Relaxed structures from a DFT study of one In atom on free-standing monolayer 1H-MoS2 with Nb in place of one Mo

They can include metastable forms and reference structures, such as a clean host or a free molecule. Learned potentials proposed many of the starting structures, and made any amorphous part.

A slab (InMo26NbS54), relaxed in r2SCAN+rVV10:
82
Lattice="14.2758 8.2421 0 -14.2758 8.2421 0 0 0 17" pbc="T T F"
S 3.175 1.833 5.877
S -0.001 1.867 5.872
S -4.761 4.578 5.865
S -1.593 4.585 5.868
S 1.591 4.585 5.868
S 4.759 4.578 5.865
S 7.93 4.578 5.864
S -12.66 7.308 5.872
S -9.51 7.327 5.869
S -6.343 7.324 5.861
S -3.174 7.329 5.86
S -0.001 7.325 5.864
S 3.171 7.328 5.86
S 6.341 7.324 5.861
S 9.507 7.327 5.869
S 12.657 7.307 5.873
S -7.931 10.074 5.865
S -4.762 10.071 5.861
S -1.587 10.072 5.865
S 1.585 10.072 5.865
S 4.76 10.071 5.861
S 7.929 10.074 5.865
S 11.098 10.075 5.877
S -3.177 12.812 5.869
S -0.001 12.816 5.877
S 3.174 12.812 5.869
S 6.343 12.82 5.864
Nb -0.001 -0.001 7.445
Mo -4.767 2.751 7.427
Mo -1.609 2.767 7.434
Mo 1.606 2.768 7.434
Mo 4.764 2.751 7.427
Mo -9.514 5.491 7.424
Mo -6.346 5.495 7.42
Mo -3.178 5.504 7.422
Mo -0.001 5.499 7.424
Mo 3.175 5.504 7.422
Mo 6.343 5.495 7.42
Mo 9.512 5.491 7.425
Mo -11.076 8.249 7.434
Mo -7.922 8.24 7.422
Mo -4.76 8.241 7.418
Mo -1.589 8.241 7.42
Mo 1.586 8.241 7.42
Mo 4.757 8.241 7.418
Mo 7.919 8.24 7.422
Mo 11.073 8.249 7.434
Mo -6.345 10.988 7.42
Mo -3.18 10.98 7.422
Mo -0.001 10.98 7.427
Mo 3.177 10.98 7.422
Mo 6.342 10.988 7.42
Mo -1.595 13.707 7.435
Mo 1.592 13.707 7.434
S 3.188 1.841 8.989
S -0.001 1.903 9.013
S -7.929 4.576 8.978
S -4.764 4.585 8.979
S -1.598 4.601 8.983
S 1.595 4.601 8.983
S 4.762 4.585 8.979
S 7.926 4.576 8.978
S -9.493 7.323 8.983
S -6.339 7.324 8.977
S -3.176 7.332 8.977
S -0.001 7.33 8.977
S 3.173 7.332 8.977
S 6.337 7.324 8.978
S 9.491 7.323 8.984
S 12.626 7.29 9.013
S -7.924 10.073 8.979
S -4.764 10.068 8.977
S -1.591 10.065 8.979
S 1.589 10.065 8.979
S 4.762 10.068 8.977
S 7.921 10.073 8.979
S 11.085 10.083 8.989
S -3.188 12.8 8.984
S -0.001 12.8 8.989
S 3.186 12.8 8.983
S 1.648 15.531 9.013
In -0.001 0 11.14

A slab (InMo26NbS54), relaxed in r2SCAN+rVV10:
82
Lattice="14.2758 8.2421 0 -14.2758 8.2421 0 0 0 17" pbc="T T F"
S 0 1.861 5.822
S -4.758 4.578 5.828
S -1.593 4.587 5.837
S 1.593 4.587 5.837
S 4.758 4.577 5.829
S -9.51 7.317 5.825
S -6.347 7.321 5.824
S -3.179 7.327 5.826
S 0 7.327 5.829
S 3.178 7.327 5.826
S 6.346 7.32 5.824
S 9.509 7.317 5.825
S -11.107 10.068 5.837
S -7.938 10.068 5.827
S -4.768 10.067 5.822
S -1.59 10.068 5.825
S 1.59 10.068 5.826
S 4.768 10.067 5.823
S 7.938 10.068 5.827
S 11.106 10.067 5.836
S -6.35 12.814 5.824
S -3.183 12.804 5.823
S 0 12.811 5.829
S 3.182 12.804 5.823
S 6.35 12.814 5.824
S -1.621 15.536 5.807
S 1.621 15.536 5.807
Mo -4.757 2.746 7.387
Mo 4.757 2.745 7.387
Mo -1.599 2.757 7.391
Mo 1.598 2.757 7.392
Mo -6.346 5.491 7.383
Mo -3.187 5.506 7.387
Mo 0 5.506 7.388
Mo 3.186 5.506 7.388
Mo 6.345 5.49 7.384
Mo -11.087 8.231 7.387
Mo -7.929 8.234 7.383
Mo -4.765 8.24 7.383
Mo -1.591 8.24 7.384
Mo 1.59 8.24 7.384
Mo 4.765 8.24 7.383
Mo 7.928 8.234 7.383
Mo 11.086 8.231 7.387
Mo -6.351 10.983 7.381
Mo -3.183 10.978 7.381
Mo 0 10.98 7.381
Mo 3.183 10.978 7.381
Mo 6.351 10.983 7.381
Mo -4.765 13.725 7.382
Mo -1.599 13.71 7.383
Mo 1.599 13.71 7.383
Mo 4.765 13.725 7.381
Nb 0 16.456 7.384
S -4.768 4.578 8.942
S -1.598 4.594 8.94
S 1.598 4.594 8.941
S 4.768 4.578 8.943
S -9.506 7.313 8.941
S -6.348 7.321 8.94
S -3.183 7.337 8.942
S 0 7.336 8.944
S 3.182 7.337 8.942
S 6.347 7.321 8.941
S 9.506 7.313 8.941
S -11.097 10.063 8.944
S -7.933 10.067 8.939
S -4.768 10.069 8.939
S -1.591 10.071 8.938
S 1.59 10.071 8.938
S 4.768 10.069 8.939
S 7.933 10.067 8.939
S 11.097 10.063 8.944
S -6.348 12.812 8.939
S -3.184 12.802 8.94
S 0 12.809 8.935
S 3.184 12.802 8.94
S 6.347 12.813 8.939
S -0.001 1.85 8.961
S -1.624 15.529 8.961
S 1.624 15.529 8.961
In -0.008 3.619 11.193

A slab (InMo26NbS54), relaxed in r2SCAN+rVV10:
82
Lattice="14.2758 8.2421 0 -14.2758 8.2421 0 0 0 17" pbc="T T F"
S 3.175 1.833 5.843
S -0.002 1.868 5.824
S -7.929 4.577 5.837
S -4.758 4.578 5.837
S -1.59 4.585 5.839
S 1.587 4.585 5.839
S 4.755 4.578 5.837
S 7.926 4.577 5.837
S -12.651 7.306 5.833
S -9.502 7.325 5.837
S -6.338 7.323 5.834
S -3.171 7.327 5.836
S -0.002 7.325 5.84
S 3.168 7.327 5.836
S 6.335 7.323 5.834
S 9.499 7.326 5.837
S 12.648 7.306 5.833
S -7.929 10.072 5.837
S -4.76 10.07 5.837
S -1.586 10.069 5.842
S 1.583 10.07 5.842
S 4.757 10.07 5.837
S 7.926 10.072 5.837
S 11.097 10.075 5.843
S -3.182 12.811 5.841
S 3.179 12.811 5.841
S -0.002 12.814 5.856
Nb -0.002 0.005 7.399
Mo 4.763 2.749 7.395
Mo -1.599 2.761 7.4
Mo 1.595 2.761 7.4
Mo -9.51 5.492 7.396
Mo -6.342 5.493 7.393
Mo -3.175 5.499 7.395
Mo -0.002 5.497 7.397
Mo 3.171 5.499 7.395
Mo 6.339 5.493 7.393
Mo 9.507 5.492 7.396
Mo -11.07 8.247 7.398
Mo -7.918 8.239 7.394
Mo -4.757 8.24 7.394
Mo -1.588 8.239 7.398
Mo 1.585 8.239 7.398
Mo 4.754 8.24 7.394
Mo 7.915 8.239 7.394
Mo 11.067 8.247 7.398
Mo -6.346 10.987 7.393
Mo -3.179 10.981 7.398
Mo -0.001 10.974 7.403
Mo 3.175 10.981 7.398
Mo 6.342 10.987 7.394
Mo 9.51 10.991 7.395
Mo -1.606 13.714 7.402
Mo 1.603 13.715 7.402
S -3.185 1.839 8.951
S 3.182 1.839 8.951
S -0.001 1.874 8.98
S -7.925 4.576 8.951
S -4.76 4.58 8.951
S -1.593 4.589 8.954
S 1.589 4.589 8.954
S 4.757 4.58 8.951
S 7.922 4.576 8.95
S -12.638 7.306 8.971
S -9.492 7.325 8.954
S -6.337 7.322 8.951
S -3.175 7.325 8.953
S -0.002 7.324 8.954
S 3.171 7.325 8.953
S 6.334 7.322 8.951
S 9.489 7.325 8.954
S 12.635 7.306 8.971
S -7.927 10.073 8.95
S -4.764 10.068 8.952
S -1.593 10.062 8.956
S 1.589 10.062 8.956
S 4.761 10.068 8.952
S 7.924 10.072 8.95
S -3.192 12.806 8.958
S -0.002 12.811 8.953
S 3.189 12.806 8.958
In -0.002 14.803 11.176

A slab (InMo26NbS54), relaxed in r2SCAN+rVV10:
82
Lattice="14.2758 8.2421 0 -14.2758 8.2421 0 0 0 17" pbc="T T F"
S -3.745 13.075 6.204
S 4.716 4.544 7.102
S 7.783 4.524 7.051
S -4.759 4.619 7.108
S -1.582 4.576 7.124
S 1.578 4.557 7.122
S 3.167 7.323 7.098
S 6.307 7.334 7.074
S -3.178 7.364 7.145
S -0.013 7.35 7.116
S 9.529 7.495 7.075
S 4.745 10.109 7.145
S 7.913 10.125 7.102
S -1.577 10.284 7.135
S 0.001 1.776 7.236
S -3.149 1.854 7.162
S -7.939 4.61 7.162
S -9.528 7.329 7.238
S -6.349 7.345 7.161
S -11.117 10.026 7.215
S -7.946 10.042 7.158
S -4.716 10.061 7.205
S 1.609 10.081 7.205
S 3.183 12.861 7.292
S 0.192 12.782 7.388
S 1.593 15.537 7.39
S -1.649 15.317 7.567
Mo -2.114 12.832 7.657
Mo 9.42 5.538 8.441
Mo 6.298 5.495 8.636
Mo 7.893 8.264 8.629
Mo -4.769 2.801 8.666
Mo -1.595 2.792 8.733
Mo 1.593 2.787 8.743
Mo 4.756 2.755 8.711
Mo -6.329 5.508 8.699
Mo -3.164 5.517 8.672
Mo 0.001 5.508 8.666
Mo 3.169 5.496 8.662
Mo -7.912 8.243 8.748
Mo -4.769 8.226 8.739
Mo 1.606 8.208 8.684
Mo 4.756 8.241 8.658
Mo -1.58 8.262 8.696
Mo -6.347 10.985 8.679
Mo 6.354 11.002 8.692
Mo -9.457 5.495 8.793
Mo -11.055 8.254 8.848
Mo 11.01 8.35 8.789
Mo 3.215 10.972 8.773
Mo -3.167 10.792 8.871
Mo 0.079 10.884 8.851
Nb 0.048 0.072 8.985
Mo 1.744 13.731 8.999
S -3.17 12.893 9.834
S 7.953 4.63 10.136
In -0.953 14.085 10.057
S -4.741 4.607 10.237
S -1.586 4.638 10.245
S 1.594 4.639 10.246
S 4.758 4.604 10.231
S -0.004 7.308 10.232
S 3.199 7.3 10.225
S 6.335 7.32 10.198
S 9.428 7.296 10.163
S 7.936 10.069 10.215
S 3.198 1.905 10.317
S -3.243 1.975 10.278
S -7.851 4.556 10.288
S -6.333 7.304 10.292
S -3.149 7.315 10.252
S 1.694 9.921 10.319
S 4.819 10.029 10.265
S -7.921 10.109 10.264
S 0.019 2.03 10.39
S -9.432 7.336 10.358
S -4.856 10.037 10.362
S -1.557 9.965 10.377
S 3.367 12.757 10.423
S -12.551 7.394 10.529
S 12.476 7.874 10.796
S 0.459 12.403 10.786

A slab (InMo26NbS54), relaxed in r2SCAN+rVV10:
82
Lattice="14.2758 8.2421 0 -14.2758 8.2421 0 0 0 17" pbc="T T F"
S 0.016 1.891 5.833
S -7.91 4.599 5.848
S -4.741 4.598 5.85
S 1.602 4.613 5.847
S 4.769 4.603 5.848
S -12.634 7.329 5.836
S -9.487 7.347 5.849
S -6.322 7.345 5.848
S 3.182 7.355 5.848
S -3.161 1.848 5.861
S 3.19 1.854 5.854
S -1.574 4.607 5.85
S 7.94 4.603 5.855
S -3.155 7.349 5.852
S 6.351 7.349 5.851
S 9.515 7.347 5.858
S 12.668 7.324 5.858
S 0.012 7.352 5.852
S -7.912 10.096 5.85
S -4.743 10.092 5.856
S -1.574 10.095 5.86
S 1.595 10.099 5.857
S 4.771 10.097 5.85
S 7.943 10.093 5.853
S -3.166 12.837 5.875
S 0.011 12.847 5.881
S 3.196 12.84 5.853
Nb 0.032 0.028 7.414
Mo -4.748 2.769 7.41
Mo -1.579 2.783 7.411
Mo 1.611 2.789 7.407
Mo 4.776 2.772 7.405
Mo -9.49 5.515 7.408
Mo -6.325 5.514 7.405
Mo -3.158 5.52 7.408
Mo 0.014 5.522 7.407
Mo 3.185 5.526 7.405
Mo 6.349 5.518 7.408
Mo 9.511 5.522 7.419
Mo -11.062 8.265 7.411
Mo -7.904 8.261 7.406
Mo -4.743 8.259 7.41
Mo -1.573 8.261 7.415
Mo 1.599 8.266 7.409
Mo 4.767 8.267 7.407
Mo 7.929 8.264 7.414
Mo 11.084 8.264 7.421
Mo -6.331 11.011 7.41
Mo -3.162 10.994 7.421
Mo 0.01 11 7.421
Mo 3.19 11.01 7.411
Mo 6.359 11.011 7.407
Mo -1.585 13.745 7.433
Mo 1.625 13.754 7.418
S -3.165 1.863 8.966
S 0.021 1.903 8.986
S 3.192 1.859 8.96
S -7.908 4.599 8.964
S -4.743 4.601 8.964
S -1.574 4.61 8.966
S 1.605 4.614 8.964
S 4.766 4.602 8.962
S 7.925 4.599 8.969
S -12.623 7.336 8.994
S -9.481 7.347 8.966
S -6.326 7.342 8.964
S -3.159 7.343 8.968
S 0.016 7.346 8.967
S 6.343 7.348 8.967
S 3.184 7.351 8.964
S 9.501 7.353 8.979
S 12.673 7.359 8.996
S -7.917 10.094 8.963
S -4.755 10.082 8.97
S -1.574 10.081 8.979
S 1.606 10.089 8.969
S 4.774 10.096 8.965
S 7.938 10.099 8.966
S -3.194 12.821 8.976
S 0.041 12.832 8.973
S 3.21 12.837 8.969
In -1.584 13.787 11.167
